Relaxed point defects in Ga2Ti2O7 (P21/c)

Each is one defect in a periodic cell, named by the atoms that it adds and removes. Nearby atoms may have rearranged, and its site needn't be the most stable one. Unless it was free, the lattice is the bulk crystal's, which may come from another functional.

One interstitial He atom (Ga16HeO56Ti16), relaxed in r2SCAN with the lattice free:
89
Lattice="-1.7281 0.148 10.7845 9.5379 -0.0695 5.4948 2.4558 9.608 -16.0638" pbc="T T T"
O 5.703 9.571 -14.138
Ti 2.619 8.534 -11.554
O 3.859 7.489 -10.566
Ti 2.263 5.935 -8.992
Ga 4.851 7.827 -8.851
He 7.638 8.837 -8.907
O 4.888 9.654 -8.827
O 10.058 9.585 -8.724
O 1.252 4.83 -8.014
O 3.472 6.882 -7.896
O 5.801 7.534 -7.15
O 10.962 7.445 -7.055
Ga 4.383 6.646 -6.156
Ti 1.76 8.604 -6.165
O 4.565 4.831 -6.066
Ga 9.554 6.55 -6.065
Ti 6.918 8.52 -6.025
O 3.004 7.566 -5.172
O 8.157 7.439 -5.067
O 2.264 4.836 -4.577
O 5.401 7.06 -4.489
O 10.558 6.955 -4.389
Ti 6.611 5.935 -3.568
Ti 1.4 6.008 -3.603
Ga 3.986 7.892 -3.456
Ga 9.173 7.825 -3.37
O 9.167 9.658 -3.374
O 3.356 2.763 -2.75
O 5.544 4.804 -2.663
O 0.376 4.905 -2.638
O 2.597 6.953 -2.5
O 7.788 6.862 -2.427
Ga 1.969 1.821 -1.803
O 4.945 7.52 -1.785
Ti 4.55 3.715 -1.65
O 10.095 7.531 -1.671
O 5.811 2.642 -0.766
O 0.578 2.692 -0.788
Ga 3.505 6.702 -0.756
Ti 6.064 8.593 -0.765
O 3.692 4.888 -0.669
Ga 8.685 6.649 -0.671
O 8.894 4.836 -0.595
O 2.945 2.156 -0.076
O 0.033 0.021 0.025
O 7.308 7.589 0.29
O 1.395 4.913 0.811
Ga 6.787 3.024 0.931
Ga 1.573 3.098 0.886
O 6.601 4.84 0.852
O 4.515 7.116 0.907
Ti 4.142 1.127 0.972
O 9.701 7.039 1
Ti 5.744 6.016 1.824
O 5.388 2.133 1.927
O 0.17 2.23 1.893
Ga 8.324 7.898 2.024
O 2.502 2.839 2.633
O 7.69 2.781 2.695
O 4.699 4.906 2.768
O 6.948 6.919 2.954
O 1.057 0.08 3.547
O 6.298 -0.017 3.608
Ga 6.31 1.818 3.627
Ga 1.102 1.908 3.587
Ti 3.689 3.796 3.745
Ti 8.884 3.716 3.807
O 4.933 2.711 4.643
O -0.286 2.768 4.612
O 8.029 4.882 4.797
O 4.169 0.037 5.187
O 2.091 2.265 5.304
O -0.83 0.095 5.429
O 7.303 2.136 5.361
Ti 3.321 1.188 6.254
Ga 5.937 3.075 6.33
Ga 0.71 3.167 6.289
O 5.748 4.891 6.268
Ti 8.531 1.121 6.389
O 4.584 2.092 7.294
O -0.699 2.294 7.291
O 6.836 2.86 8.094
O 0.214 0.138 8.935
Ga 5.466 1.89 9.038
O 5.491 0.073 9.231
Ti 8.017 3.8 9.22
O 3.369 0.11 10.81
O 6.465 2.279 10.762
Ti 7.658 1.203 11.769
